Relaxed crystal structures

KNi4O8 (R-3m), relaxed in r2SCAN:
{"group": "R-3m", "cell": {"a": 5.589, "c": 19.573}, "sites": [["K", "3a", 0, 0, 0], ["Ni", "3b", 0, 0, 0.5], ["Ni", "9d", 0.5, 0, 0.5], ["O", "6c", 0, 0, 0.2154], ["O", "18h", 0.5051, 0.4949, 0.2158]]}

CuNi3As8O16 (C222), relaxed in r2SCAN:
{"group": "C222", "cell": {"a": 11.946, "b": 11.569, "c": 5.613}, "sites": [["Cu", "2a", 0, 0, 0], ["Ni", "2d", 0, 0, 0.5], ["Ni", "2b", 0, 0.5, 0], ["Ni", "2c", 0.5, 0, 0.5], ["As", "8l", 0.2619, 0.9282, 0.7496], ["As", "8l", 0.072, 0.2422, 0.7513], ["O", "4e", 0.1927, 0, 0], ["O", "4f", 0.1853, 0, 0.5], ["O", "4g", 0, 0.3175, 0], ["O", "4h", 0, 0.3153, 0.5], ["O", "8l", 0.9865, 0.1197, 0.7541], ["O", "8l", 0.3808, 0.0152, 0.7477]]}
